Relaxed point defects in MgGa2TeSe3 (P1)

Each is one defect in a periodic cell, named by the atoms that it adds and removes. Nearby atoms may have rearranged, and its site needn't be the most stable one. Unless it was free, the lattice is the bulk crystal's, which may come from another functional.

One interstitial Ga atom (Ga15Mg7Se21Te7, charge +2, atomic moments summing to 0.7 μB), loosely relaxed in r2SCAN+rVV10:
50
Lattice="-8.8215 -2.9946 -5.4063 -8.94 -2.9652 5.5723 -5.7902 11.5298 0.0928" pbc="T T T"
Se -16.136 6.994 -3.952
Se -10.426 1.407 -3.904
Te -7.2 -1.544 -3.81
Te -13.033 4.138 -3.761
Ga -8.817 0.126 -2.659
Ga -8.855 5.722 -2.584
Ga -14.684 5.635 -2.45
Ga -11.712 -3.122 -2.387
Ga -14.847 -0.026 -2.443
Se -7.386 1.555 -1.358
Se -7.393 7.245 -1.384
Se -10.16 9.958 -1.354
Se -16.172 -1.692 -1.311
Se -13.325 1.435 -1.307
Se -16.116 4.104 -1.281
Se -10.212 4.143 -1.35
Se -13.29 7.236 -1.31
Se -13.548 -4.527 -1.209
Se -10.17 -1.405 -1.233
Mg -6.081 -0.246 -0.083
Ga -2.799 2.985 -0.032
Mg -5.918 5.654 0.017
Mg -17.79 -0.208 0.107
Ga -8.78 2.89 0.131
Mg -11.818 5.577 0.064
Ga -8.81 8.562 0.05
Ga -14.79 -2.913 0.229
Mg -11.927 -0.075 0.206
Ga -14.687 2.804 0.193
Mg -17.719 5.433 0.219
Ga -14.626 8.53 0.226
Ga -20.595 2.735 0.256
Te -4.41 1.457 1.447
Se -7.57 -1.52 1.567
Se -13.386 4.259 1.621
Se -7.468 4.321 1.589
Se -13.441 -1.54 1.664
Te -16.073 1.248 1.738
Te -10.135 1.357 1.728
Se -19.324 4.164 1.74
Te -10.105 7.064 1.708
Te -16.048 7.029 1.753
Ga -11.931 -2.951 2.918
Ga -11.862 2.906 2.926
Ga -11.918 8.509 2.875
Se -10.461 -1.43 4.105
Se -13.222 1.293 4.139
Se -10.42 4.408 4.154
Se -13.244 6.985 4.192
Mg -14.732 8.558 5.55

Se in place of one Mg atom (Ga14Mg6Se22Te7, charge +2), relaxed in r2SCAN+rVV10:
49
Lattice="-8.8215 -2.9946 -5.4063 -8.94 -2.9652 5.5723 -5.7902 11.5298 0.0928" pbc="T T T"
Te -7.198 -1.677 -3.895
Se -10.327 1.348 -3.909
Te -13.011 4.124 -3.807
Se -16.243 7.031 -3.807
Ga -8.809 5.687 -2.587
Ga -14.74 -0.097 -2.545
Ga -8.937 -0.066 -2.547
Ga -14.625 5.649 -2.468
Se -10.247 -1.69 -1.352
Se -7.404 1.42 -1.422
Se -7.365 7.239 -1.397
Se -10.152 9.993 -1.364
Se -13.306 -4.398 -1.321
Se -16.127 -1.706 -1.344
Se -13.304 1.408 -1.317
Se -16.059 4.1 -1.299
Se -10.169 4.118 -1.335
Se -13.212 7.205 -1.286
Mg -5.936 -0.11 0.033
Mg -5.926 5.609 0.008
Ga -8.75 8.582 0.026
Se -5.898 11.425 0.023
Ga -14.68 -2.994 0.065
Mg -17.71 -0.253 0.107
Mg -11.897 -0.239 0.058
Ga -8.747 2.783 0.104
Ga -2.896 2.967 0.094
Mg -11.756 5.557 0.095
Ga -14.634 2.796 0.176
Mg -17.666 5.482 0.177
Ga -14.572 8.57 0.199
Ga -20.498 2.68 0.259
Se -13.466 -1.61 1.646
Se -7.497 -1.487 1.553
Te -4.203 1.35 1.627
Se -13.336 4.235 1.641
Se -7.459 4.232 1.558
Te -16.018 1.238 1.727
Te -10.181 1.25 1.673
Se -19.244 4.14 1.708
Te -10.038 7.097 1.727
Te -15.951 7.018 1.772
Ga -11.889 -2.992 2.853
Ga -11.848 2.827 2.919
Ga -11.731 8.701 2.889
Se -10.451 -1.337 4.071
Se -13.222 1.233 4.137
Se -10.377 4.338 4.12
Se -13.052 7.026 4.112

Se in place of one Mg atom (Ga14Mg6Se22Te7, charge -2), loosely relaxed in r2SCAN+rVV10:
49
Lattice="-8.8215 -2.9946 -5.4063 -8.94 -2.9652 5.5723 -5.7902 11.5298 0.0928" pbc="T T T"
Te -7.349 -1.614 -4.081
Se -10.344 1.41 -3.864
Te -12.924 4.165 -3.749
Se -16.478 6.822 -3.612
Ga -8.811 -0.077 -2.661
Ga -14.64 -0.108 -2.586
Ga -8.722 5.771 -2.618
Ga -14.71 5.619 -2.544
Se -7.378 1.431 -1.361
Se -10.104 4.219 -1.368
Se -13.292 7.205 -1.364
Se -13.367 -4.385 -1.329
Se -15.98 -1.652 -1.297
Se -10.204 -1.606 -1.342
Se -7.368 7.3 -1.32
Se -10.266 9.747 -1.349
Se -13.204 1.355 -1.25
Se -16.025 4.033 -1.242
Se -1.42 0.062 -0.228
Ga -2.775 3.064 -0.073
Mg -5.902 -0.205 0
Mg -11.844 5.584 -0.002
Ga -8.796 -2.947 0.099
Mg -17.682 -0.338 0.116
Ga -8.661 2.914 0.065
Mg -17.627 5.582 0.106
Mg -5.871 5.759 0.064
Mg -11.814 -0.303 0.198
Ga -14.601 2.716 0.19
Ga -20.511 2.767 0.19
Ga -8.879 8.489 0.186
Ga -14.663 -3.04 0.272
Te -4.133 1.413 1.475
Se -7.441 -1.555 1.561
Te -10.116 1.424 1.611
Se -19.147 4.167 1.647
Se -13.341 4.24 1.596
Se -7.367 4.313 1.572
Se -13.261 -1.728 1.749
Te -16.005 1.19 1.749
Te -10.205 6.924 1.752
Te -15.911 7.006 1.76
Ga -11.82 2.915 2.918
Ga -11.818 8.543 3.057
Ga -11.71 -3.121 3.27
Se -10.338 -0.899 3.813
Se -13.246 1.421 4.156
Se -10.325 4.306 4.198
Se -13.167 7.115 4.379

Se in place of one Mg atom (Ga14Mg6Se22Te7, charge -4), loosely relaxed in r2SCAN+rVV10:
49
Lattice="-8.8215 -2.9946 -5.4063 -8.94 -2.9652 5.5723 -5.7902 11.5298 0.0928" pbc="T T T"
Te -7.717 -1.64 -4.233
Se -10.419 1.409 -3.952
Te -12.933 4.311 -3.836
Ga -8.717 5.78 -2.767
Ga -8.905 -0.034 -2.65
Ga -14.543 -0.143 -2.592
Se -16.458 6.887 -2.486
Ga -14.553 5.662 -2.262
Se -10.623 9.699 -1.718
Se -7.403 1.428 -1.389
Se -10.107 4.276 -1.419
Se -7.436 7.29 -1.44
Se -16.044 -1.576 -1.321
Se -13.573 -4.315 -1.226
Se -10.185 -1.5 -1.204
Se -13.024 1.181 -1.18
Se -15.732 3.781 -1.201
Se -12.999 7.197 -1.204
Mg -17.374 5.673 -0.378
Ga -9.021 8.754 -0.164
Mg -5.905 -0.257 -0.121
Ga -2.762 2.92 -0.141
Se -7.662 10.648 -0.073
Ga -8.65 2.975 0.025
Mg -5.87 5.879 -0.009
Mg -17.701 -0.266 0.119
Ga -20.496 2.877 0.11
Mg -11.622 5.619 0.215
Ga -14.528 8.544 0.157
Ga -14.91 -3.049 0.318
Ga -14.413 2.533 0.263
Mg -11.761 -0.401 0.49
Te -4.108 1.282 1.448
Se -18.952 4.236 1.357
Se -7.438 -1.516 1.517
Se -7.237 4.321 1.506
Te -9.989 1.45 1.622
Se -13.221 4.167 1.632
Te -15.974 7.002 1.634
Te -9.943 7.196 1.743
Se -13.435 -1.805 1.766
Te -15.956 1.1 1.809
Ga -11.7 2.88 2.965
Ga -11.809 8.614 2.996
Ga -11.785 -3.206 3.256
Se -10.537 -1.018 3.632
Se -10.266 4.397 4.148
Se -13.193 1.455 4.197
Se -13.178 7.106 4.198

Se in place of one Mg atom (Ga14Mg6Se22Te7, charge +1, atomic moments summing to 0.6 μB), relaxed in r2SCAN+rVV10:
49
Lattice="-8.8215 -2.9946 -5.4063 -8.94 -2.9652 5.5723 -5.7902 11.5298 0.0928" pbc="T T T"
Se -9.256 -2.801 -5.217
Te -7.142 -1.622 -3.906
Se -10.302 1.333 -3.909
Te -12.987 4.145 -3.813
Se -16.382 6.936 -3.713
Ga -14.732 -0.104 -2.55
Ga -8.841 -0.055 -2.564
Ga -8.795 5.686 -2.605
Ga -14.67 5.632 -2.512
Se -10.196 -1.664 -1.372
Se -7.368 1.445 -1.377
Se -10.157 4.111 -1.359
Se -7.359 7.234 -1.403
Se -10.133 9.974 -1.357
Se -13.308 -4.425 -1.348
Se -16.103 -1.716 -1.349
Se -13.286 1.398 -1.327
Se -16.057 4.071 -1.286
Se -13.241 7.186 -1.327
Mg -11.849 -0.238 0.033
Mg -5.921 -0.143 0.046
Mg -11.786 5.544 0.041
Mg -5.914 5.649 0.028
Ga -14.65 -3.012 0.062
Mg -17.702 -0.28 0.099
Ga -8.734 2.814 0.107
Ga -2.908 2.994 0.074
Ga -8.758 8.538 0.054
Ga -20.508 2.721 0.198
Ga -14.629 2.769 0.169
Mg -17.65 5.495 0.167
Ga -14.553 8.568 0.186
Se -13.41 -1.605 1.611
Se -7.465 -1.531 1.559
Te -4.188 1.359 1.62
Se -13.336 4.224 1.618
Se -7.439 4.249 1.569
Te -16.011 1.212 1.722
Te -10.165 1.272 1.658
Se -19.219 4.135 1.689
Te -10.089 7.029 1.685
Te -15.931 7.02 1.769
Ga -11.883 -3.009 2.851
Ga -11.837 2.84 2.914
Ga -11.759 8.594 2.944
Se -10.492 -1.299 4.045
Se -13.239 1.277 4.142
Se -10.358 4.312 4.131
Se -13.1 7.017 4.162

Se in place of one Mg atom (Ga14Mg6Se22Te7, charge -1, atomic moments summing to 0.6 μB), relaxed in r2SCAN+rVV10:
49
Lattice="-8.8215 -2.9946 -5.4063 -8.94 -2.9652 5.5723 -5.7902 11.5298 0.0928" pbc="T T T"
Te -7.278 -1.697 -4.036
Se -10.328 1.316 -3.909
Te -12.913 4.152 -3.783
Se -16.434 6.817 -3.459
Ga -8.817 -0.129 -2.659
Ga -14.748 -0.11 -2.568
Ga -8.731 5.779 -2.588
Ga -14.628 5.589 -2.475
Se -10.192 -1.663 -1.356
Se -7.386 1.403 -1.394
Se -10.12 4.186 -1.388
Se -13.355 -4.383 -1.349
Se -16.12 -1.679 -1.328
Se -13.282 1.386 -1.318
Se -13.227 7.192 -1.314
Se -7.314 7.311 -1.34
Se -10.048 10.008 -1.314
Se -16.02 4.045 -1.217
Mg -11.843 -0.256 0.039
Mg -5.91 -0.156 0.026
Ga -8.715 2.844 0.049
Ga -2.864 2.974 -0.019
Mg -11.792 5.551 0.038
Ga -14.743 -3.063 0.132
Mg -17.71 -0.283 0.144
Mg -17.631 5.579 0.131
Mg -5.883 5.717 0.067
Se -1.138 0.141 0.246
Ga -14.605 2.727 0.211
Ga -20.509 2.782 0.18
Ga -14.55 8.576 0.199
Ga -8.726 8.577 0.171
Se -7.431 4.275 1.539
Se -13.422 -1.604 1.573
Se -7.426 -1.548 1.556
Te -10.156 1.336 1.6
Te -4.197 1.395 1.587
Se -13.322 4.229 1.622
Se -19.157 4.175 1.675
Te -10.127 7 1.68
Te -16.009 1.209 1.771
Te -15.932 7.055 1.791
Ga -11.848 -2.897 2.89
Ga -11.81 2.871 2.932
Ga -11.776 8.538 3.007
Se -10.472 -1.148 3.896
Se -13.247 1.367 4.164
Se -10.33 4.325 4.169
Se -13.134 7.132 4.331

Se in place of one Mg atom (Ga14Mg6Se22Te7, charge -3, atomic moments summing to 0.6 μB), loosely relaxed in r2SCAN+rVV10:
49
Lattice="-8.8215 -2.9946 -5.4063 -8.94 -2.9652 5.5723 -5.7902 11.5298 0.0928" pbc="T T T"
Te -7.633 -1.65 -4.202
Se -10.389 1.395 -3.95
Te -12.909 4.282 -3.867
Ga -8.746 5.739 -2.75
Ga -8.846 -0.022 -2.664
Ga -14.608 -0.13 -2.586
Se -16.338 6.957 -2.616
Ga -14.441 5.682 -2.311
Se -10.525 9.784 -1.712
Se -7.436 7.26 -1.45
Se -7.381 1.457 -1.381
Se -10.131 4.238 -1.38
Se -13.527 -4.303 -1.276
Se -16.063 -1.604 -1.324
Se -13.095 1.269 -1.258
Se -10.152 -1.489 -1.243
Se -15.74 3.89 -1.24
Se -12.958 7.222 -1.167
Mg -17.428 5.666 -0.361
Ga -8.987 8.708 -0.172
Mg -5.896 -0.219 -0.095
Ga -2.779 2.901 -0.079
Mg -5.9 5.826 0.015
Mg -17.716 -0.261 0.094
Ga -20.497 2.87 0.081
Ga -8.694 2.905 0.065
Ga -14.466 2.59 0.246
Ga -14.518 8.576 0.166
Se -7.61 10.567 0.17
Ga -14.873 -3.051 0.285
Mg -11.819 -0.343 0.305
Mg -11.625 5.594 0.256
Se -18.977 4.215 1.379
Se -7.436 -1.495 1.522
Te -4.137 1.303 1.508
Se -7.314 4.301 1.532
Te -15.974 7.008 1.632
Se -13.415 -1.744 1.696
Te -10.055 1.361 1.663
Se -13.257 4.166 1.658
Te -15.968 1.108 1.775
Te -9.941 7.204 1.75
Ga -11.752 2.841 2.974
Ga -11.811 8.623 2.986
Ga -11.819 -3.136 3.157
Se -10.493 -1.172 3.792
Se -10.296 4.38 4.109
Se -13.213 1.393 4.219
Se -13.181 7.139 4.208

Se in place of one Ga atom (Ga13Mg7Se22Te7, charge +3), relaxed in r2SCAN+rVV10:
49
Lattice="-8.8215 -2.9946 -5.4063 -8.94 -2.9652 5.5723 -5.7902 11.5298 0.0928" pbc="T T T"
Se -10.262 1.229 -3.932
Te -12.972 4.149 -3.757
Se -16.295 7.079 -3.759
Te -7.082 -1.989 -3.442
Ga -14.884 -0.026 -2.74
Ga -14.74 5.667 -2.603
Ga -8.757 5.74 -2.61
Ga -8.875 -0.143 -2.505
Se -7.365 1.417 -1.432
Se -10.162 4.15 -1.413
Se -7.335 7.278 -1.392
Se -13.345 7.362 -1.423
Se -13.463 -4.36 -1.303
Se -10.343 -1.629 -1.285
Se -13.397 1.279 -1.276
Se -16.032 4.115 -1.287
Se -10.076 9.877 -1.258
Mg -5.713 5.711 -0.172
Mg -5.922 -0.178 -0.007
Ga -2.815 2.864 0.023
Ga -8.557 3.012 -0.042
Mg -11.697 5.687 -0.013
Ga -8.904 -2.918 0.134
Mg -12.01 -0.343 0.109
Mg -17.789 -0.2 0.132
Mg -17.679 5.486 0.134
Mg -5.876 11.395 0.12
Ga -14.629 2.797 0.172
Ga -8.661 8.568 0.175
Se -14.787 -3.091 0.281
Ga -20.557 2.787 0.291
Se -7.356 4.51 1.385
Se -7.537 -1.5 1.516
Se -13.204 4.224 1.534
Te -4.295 1.382 1.592
Te -15.993 1.228 1.721
Se -19.215 4.194 1.719
Te -15.924 6.929 1.738
Se -13.442 -1.756 1.778
Te -9.821 1.505 1.776
Te -10.089 7.105 1.781
Ga -11.926 8.579 2.916
Ga -11.77 -3.153 3.038
Ga -11.726 2.983 2.996
Se -7.877 1.403 3.548
Se -13.056 1.232 4.016
Se -10.398 -1.478 4.106
Se -10.337 4.482 4.212
Se -13.208 7.039 4.236

Se in place of one Ga atom (Ga13Mg7Se22Te7, charge +1), relaxed in r2SCAN+rVV10:
49
Lattice="-8.8215 -2.9946 -5.4063 -8.94 -2.9652 5.5723 -5.7902 11.5298 0.0928" pbc="T T T"
Se -10.338 1.33 -3.893
Te -12.998 4.132 -3.768
Se -16.23 7.065 -3.819
Te -7.109 -1.646 -3.742
Ga -14.789 -0.105 -2.583
Ga -14.708 5.679 -2.559
Ga -8.794 5.733 -2.599
Ga -8.888 -0.04 -2.539
Se -16.316 -1.713 -1.467
Se -10.278 -1.631 -1.351
Se -7.399 1.448 -1.365
Se -10.165 4.136 -1.394
Se -19.145 6.999 -1.396
Se -7.341 7.248 -1.39
Se -13.284 7.263 -1.374
Se -13.329 1.339 -1.294
Se -16.047 4.104 -1.301
Se -10.083 9.953 -1.31
Mg -5.938 -0.178 0.011
Mg -11.79 5.597 -0.02
Mg -5.863 5.652 -0.015
Ga -8.847 -2.951 0.078
Mg -17.767 -0.237 0.133
Mg -11.838 -0.2 0.145
Ga -8.723 2.888 0.086
Ga -2.832 2.907 0.055
Mg -17.693 5.479 0.123
Ga -8.679 8.6 0.118
Mg -5.822 11.394 0.05
Se -14.653 -2.93 0.164
Ga -20.56 2.725 0.246
Ga -14.636 2.787 0.156
Se -7.509 -1.556 1.525
Se -7.427 4.322 1.54
Te -4.254 1.357 1.597
Se -13.304 4.233 1.573
Te -10.074 7.017 1.641
Te -16.025 1.242 1.719
Te -10.074 1.343 1.698
Se -19.248 4.163 1.691
Te -16.025 7.039 1.726
Se -13.367 -1.423 1.872
Ga -11.807 2.883 2.922
Ga -11.839 8.501 2.857
Ga -11.839 -2.955 2.998
Se -13.158 1.277 4.147
Se -10.377 -1.429 4.178
Se -10.377 4.379 4.161
Se -13.184 6.992 4.18

Se in place of one Ga atom (Ga13Mg7Se22Te7, charge +2, atomic moments summing to 0.6 μB), relaxed in r2SCAN+rVV10:
49
Lattice="-8.8215 -2.9946 -5.4063 -8.94 -2.9652 5.5723 -5.7902 11.5298 0.0928" pbc="T T T"
Se -10.33 1.319 -3.901
Te -12.983 4.116 -3.767
Se -16.24 7.069 -3.792
Te -7.068 -1.7 -3.69
Ga -14.833 -0.108 -2.624
Ga -14.701 5.668 -2.573
Ga -8.795 5.735 -2.597
Ga -8.88 -0.035 -2.536
Se -13.454 -4.461 -1.404
Se -10.282 -1.618 -1.355
Se -7.375 1.455 -1.384
Se -10.171 4.145 -1.371
Se -13.276 7.293 -1.411
Se -7.341 7.256 -1.395
Se -13.357 1.283 -1.262
Se -16.033 4.11 -1.291
Se -10.081 9.932 -1.303
Mg -5.813 5.659 -0.083
Mg -5.934 -0.184 0.003
Mg -11.764 5.649 0.004
Ga -8.861 -2.962 0.057
Mg -17.775 -0.229 0.122
Ga -8.647 2.946 0.057
Ga -2.822 2.882 0.06
Mg -17.7 5.472 0.125
Ga -8.665 8.604 0.128
Mg -5.837 11.387 0.072
Se -14.721 -2.967 0.174
Mg -11.825 -0.231 0.164
Ga -14.633 2.779 0.166
Ga -20.563 2.733 0.263
Se -7.539 -1.549 1.5
Se -7.388 4.394 1.505
Te -4.268 1.348 1.602
Se -13.262 4.213 1.569
Te -16.028 1.236 1.722
Te -9.96 1.401 1.744
Se -19.251 4.17 1.7
Te -16.008 7.012 1.707
Te -10.073 7.09 1.719
Se -13.369 -1.512 1.845
Ga -11.921 8.52 2.883
Ga -11.808 -3.008 3.018
Ga -11.774 2.911 2.966
Se -7.675 1.273 3.767
Se -13.122 1.229 4.089
Se -10.371 -1.442 4.165
Se -10.359 4.42 4.173
Se -13.218 6.979 4.198

Te in place of one Mg atom (Ga14Mg6Se21Te8, charge +4), loosely relaxed in r2SCAN+rVV10:
49
Lattice="-8.8215 -2.9946 -5.4063 -8.94 -2.9652 5.5723 -5.7902 11.5298 0.0928" pbc="T T T"
Se -10.307 1.361 -3.956
Te -7.117 -1.721 -3.854
Se -16.055 7.015 -3.899
Te -12.974 4.073 -3.678
Ga -14.686 -0.149 -2.56
Ga -8.992 -0.119 -2.588
Ga -8.786 5.58 -2.522
Ga -14.538 5.647 -2.352
Se -4.231 -1.351 -1.493
Se -16.144 -1.748 -1.441
Se -7.418 1.307 -1.392
Se -13.313 1.434 -1.355
Se -7.339 7.195 -1.411
Se -13.248 -4.424 -1.292
Se -10.22 -1.763 -1.346
Se -10.176 3.965 -1.254
Se -16.08 4.147 -1.267
Se -13.126 7.232 -1.246
Mg -12.053 -0.403 -0.122
Ga -8.738 8.612 -0.091
Ga -14.736 -3.052 -0.004
Mg -17.686 -0.266 0.037
Ga -2.93 3.097 -0.014
Mg -5.876 -0.137 0.079
Ga -8.61 2.74 0.11
Mg -11.699 5.539 0.12
Ga -14.684 2.77 0.172
Mg -6.052 5.693 0.223
Ga -14.501 8.565 0.231
Mg -17.643 5.476 0.313
Ga -20.441 2.607 0.408
Se -13.628 -1.577 1.551
Se -7.452 -1.492 1.602
Te -4.09 1.367 1.572
Se -13.37 4.245 1.594
Te -16.034 1.177 1.708
Se -7.544 4.156 1.69
Te -9.955 7.129 1.665
Te -10.55 1.135 1.759
Se -19.221 4.088 1.835
Te -15.927 7.111 1.854
Ga -11.887 -2.765 2.685
Ga -11.637 8.705 2.871
Ga -12.109 2.886 3.106
Se -10.492 -0.791 3.604
Se -10.457 4.33 4.115
Se -12.955 6.948 4.175
Se -13.48 1.312 4.261
Te -14.729 8.42 5.437

Te in place of one Mg atom (Ga14Mg6Se21Te8, charge +2), relaxed in r2SCAN+rVV10:
49
Lattice="-8.8215 -2.9946 -5.4063 -8.94 -2.9652 5.5723 -5.7902 11.5298 0.0928" pbc="T T T"
Te -7.176 -1.655 -3.878
Se -10.33 1.352 -3.889
Te -13.007 4.136 -3.801
Se -16.314 6.966 -3.729
Ga -8.8 5.696 -2.588
Ga -14.75 -0.099 -2.54
Ga -8.933 -0.06 -2.531
Ga -14.645 5.618 -2.436
Se -16.138 -1.725 -1.36
Se -7.401 1.425 -1.409
Se -10.17 4.13 -1.352
Se -7.351 7.259 -1.414
Se -10.153 10.008 -1.35
Se -13.28 -4.402 -1.312
Se -10.238 -1.696 -1.345
Se -13.308 1.406 -1.322
Se -16.071 4.073 -1.264
Se -13.232 7.198 -1.282
Ga -14.682 -2.997 0.05
Mg -11.888 -0.231 0.045
Mg -5.934 5.641 0.016
Ga -8.756 8.563 0.022
Mg -17.695 -0.286 0.122
Mg -5.94 -0.104 0.051
Ga -8.751 2.811 0.093
Ga -2.938 3.018 0.106
Mg -11.771 5.547 0.083
Ga -14.63 2.77 0.192
Mg -17.649 5.485 0.207
Ga -14.56 8.579 0.217
Ga -20.444 2.654 0.26
Se -13.491 -1.585 1.611
Se -7.472 -1.502 1.584
Te -10.175 1.273 1.643
Te -4.2 1.363 1.633
Se -13.34 4.228 1.637
Se -7.454 4.238 1.556
Te -16.023 1.226 1.742
Se -19.24 4.144 1.717
Te -10.025 7.059 1.693
Te -15.958 7.056 1.812
Ga -11.936 -2.951 2.843
Ga -11.838 2.833 2.917
Ga -11.668 8.682 2.873
Se -10.552 -1.231 4.013
Se -12.933 6.94 4.042
Se -13.249 1.274 4.139
Se -10.336 4.301 4.129
Te -14.882 8.408 5.486

Te in place of one Ga atom (Ga13Mg7Se21Te8, charge +3), loosely relaxed in r2SCAN+rVV10:
49
Lattice="-8.8215 -2.9946 -5.4063 -8.94 -2.9652 5.5723 -5.7902 11.5298 0.0928" pbc="T T T"
Se -10.274 1.245 -3.92
Te -12.972 4.144 -3.758
Se -16.297 7.053 -3.771
Te -7.116 -1.974 -3.447
Ga -14.852 -0.04 -2.722
Ga -14.745 5.649 -2.595
Ga -8.765 5.739 -2.615
Ga -8.908 -0.138 -2.49
Se -13.427 -4.401 -1.371
Se -7.379 1.404 -1.425
Se -10.161 4.142 -1.424
Se -13.348 7.324 -1.406
Se -7.331 7.267 -1.4
Se -10.359 -1.644 -1.285
Se -13.378 1.271 -1.261
Se -16.048 4.095 -1.29
Se -10.064 9.901 -1.287
Mg -5.732 5.699 -0.148
Mg -5.916 -0.186 -0.014
Ga -2.805 2.871 0.03
Ga -8.573 3.001 -0.036
Mg -11.72 5.658 -0.025
Ga -8.904 -2.933 0.125
Mg -17.803 -0.19 0.134
Mg -17.676 5.479 0.144
Ga -8.671 8.562 0.147
Mg -5.876 11.364 0.116
Te -14.871 -2.974 0.237
Mg -11.891 -0.248 0.176
Ga -14.632 2.786 0.167
Ga -20.556 2.779 0.288
Se -7.362 4.478 1.41
Se -7.529 -1.515 1.503
Se -13.234 4.227 1.541
Te -4.282 1.372 1.583
Te -16 1.223 1.719
Te -9.873 1.509 1.75
Se -19.227 4.195 1.72
Te -15.937 6.938 1.743
Te -10.089 7.079 1.742
Se -13.348 -1.615 1.858
Ga -11.917 8.544 2.88
Ga -11.74 -3.109 3.048
Ga -11.75 2.984 2.988
Se -7.861 1.379 3.571
Se -13.061 1.238 4.038
Se -10.353 -1.459 4.136
Se -10.343 4.477 4.196
Se -13.201 7.028 4.229

Te in place of one Ga atom (Ga13Mg7Se21Te8, charge +1), relaxed in r2SCAN+rVV10:
49
Lattice="-8.8215 -2.9946 -5.4063 -8.94 -2.9652 5.5723 -5.7902 11.5298 0.0928" pbc="T T T"
Mg -14.58 8.393 -5.289
Se -16.247 7.05 -3.853
Te -7.096 -1.576 -3.834
Se -10.315 1.389 -3.804
Te -13.031 4.146 -3.772
Ga -14.757 -0.108 -2.61
Ga -8.806 -0.051 -2.577
Ga -8.796 5.723 -2.59
Ga -14.747 5.674 -2.53
Se -13.357 -4.389 -1.384
Se -16.18 -1.674 -1.404
Se -10.208 -1.665 -1.399
Se -13.349 1.462 -1.415
Se -10.161 4.137 -1.379
Se -7.327 7.217 -1.372
Se -7.342 1.422 -1.345
Se -13.305 7.163 -1.256
Se -10.3 9.605 -1.258
Se -16.111 4.136 -1.245
Mg -11.825 -0.122 -0.119
Ga -14.8 -3.044 0.01
Mg -5.855 5.59 -0.008
Ga -8.79 -2.91 0.101
Mg -17.733 -0.272 0.132
Mg -5.941 -0.239 0.052
Ga -14.671 2.776 0.148
Ga -8.729 2.837 0.071
Ga -2.719 2.967 0.09
Mg -11.78 5.541 0.065
Ga -20.565 2.685 0.222
Mg -17.777 5.513 0.151
Ga -8.69 8.493 0.173
Se -13.549 -1.419 1.325
Se -7.447 4.275 1.532
Se -7.507 -1.541 1.614
Te -10.184 1.311 1.59
Te -4.187 1.357 1.553
Se -13.369 4.219 1.606
Te -16.026 1.233 1.734
Se -19.27 4.123 1.691
Te -10.088 6.987 1.748
Te -16.034 7.072 1.825
Ga -11.857 2.826 2.904
Ga -11.773 8.567 2.949
Te -12.04 -2.751 3.135
Se -10.044 -1.199 4.245
Se -13.146 1.193 4.16
Se -10.399 4.3 4.154
Se -13.155 7.016 4.185

Mg in place of one Se atom (Ga14Mg8Se20Te7, charge +2), loosely relaxed in r2SCAN+rVV10:
49
Lattice="-8.8215 -2.9946 -5.4063 -8.94 -2.9652 5.5723 -5.7902 11.5298 0.0928" pbc="T T T"
Se -10.353 1.417 -4.081
Te -7.096 -1.575 -3.851
Te -12.913 4.13 -3.766
Se -16.14 7.086 -3.785
Ga -8.951 -0.093 -2.812
Ga -14.667 -0.072 -2.595
Ga -14.584 5.725 -2.486
Ga -8.873 5.822 -2.481
Se -10.218 -1.673 -1.473
Se -13.294 -4.31 -1.396
Se -7.375 7.356 -1.373
Se -16.01 -1.664 -1.348
Se -13.229 1.404 -1.323
Se -7.523 1.374 -1.309
Se -15.93 4.097 -1.259
Se -10.215 4.196 -1.303
Se -10.096 9.974 -1.342
Se -13.133 7.161 -1.207
Ga -2.858 3.367 -0.498
Mg -11.722 -0.194 -0.017
Mg -5.941 -0.224 0.041
Ga -14.692 -3.037 0.1
Ga -8.768 -2.934 0.053
Mg -17.639 -0.247 0.052
Mg -17.66 5.531 0.067
Ga -20.532 2.708 0.178
Ga -14.51 2.788 0.205
Ga -8.839 2.886 0.163
Ga -8.716 8.712 0.174
Mg -11.799 5.514 0.322
Mg -6.385 6.149 0.577
Te -4.244 1.7 1.147
Se -13.232 -1.625 1.573
Se -7.482 -1.53 1.572
Se -19.211 4.158 1.621
Te -10.055 1.183 1.682
Se -7.546 4.237 1.687
Te -15.922 6.998 1.691
Te -16.056 1.316 1.774
Te -10.03 7.121 1.766
Se -13.258 3.983 1.865
Ga -11.745 -3.031 2.959
Ga -11.759 8.648 2.982
Ga -11.806 2.451 3.188
Mg -14.414 -0.24 3.425
Se -10.395 -1.413 4.09
Se -10.412 4.249 4.127
Se -13.134 7.056 4.177
Mg -14.746 8.493 5.618

Mg in place of one Se atom (Ga14Mg8Se20Te7, charge +4), loosely relaxed in r2SCAN+rVV10:
49
Lattice="-8.8215 -2.9946 -5.4063 -8.94 -2.9652 5.5723 -5.7902 11.5298 0.0928" pbc="T T T"
Mg -14.075 7.722 -4.677
Te -7.233 -1.508 -3.823
Te -13.085 4.142 -3.803
Se -16.319 7.041 -3.763
Se -10.357 1.488 -3.722
Ga -14.786 -0.009 -2.59
Ga -8.827 5.766 -2.585
Ga -8.926 -0.047 -2.505
Ga -14.869 5.556 -2.475
Se -10.294 -1.686 -1.398
Se -10.217 4.185 -1.39
Se -13.344 7.116 -1.4
Se -7.351 7.285 -1.422
Se -13.34 -4.367 -1.329
Se -13.356 1.422 -1.321
Se -7.463 1.475 -1.344
Se -16.174 3.965 -1.275
Se -10.171 9.819 -1.313
Se -16.089 -1.545 -1.122
Mg -12.008 -0.348 -0.063
Mg -5.848 -0.064 -0.133
Mg -6.012 5.664 0.008
Ga -8.787 2.921 0.051
Mg -17.696 5.449 0.147
Mg -11.825 5.584 0.053
Ga -14.68 8.486 0.065
Ga -8.665 8.556 0.133
Ga -14.702 -3.096 0.187
Ga -20.521 2.658 0.215
Ga -14.691 2.778 0.21
Mg -17.802 -0.127 0.269
Ga -3.206 3.397 0.49
Se -7.294 -1.703 1.358
Te -10.442 1.384 1.487
Se -13.394 4.258 1.625
Se -7.55 4.287 1.592
Se -13.419 -1.629 1.676
Te -4.231 1.366 1.659
Se -19.298 4.148 1.676
Te -10.063 7.006 1.672
Te -16.01 1.248 1.823
Te -15.877 6.95 1.803
Ga -12.181 -3.443 2.533
Mg -8.518 0.001 2.681
Ga -11.979 2.918 3.025
Ga -11.655 8.512 3.025
Se -10.38 4.305 4.122
Se -13.284 1.2 4.165
Se -13.123 6.983 4.158
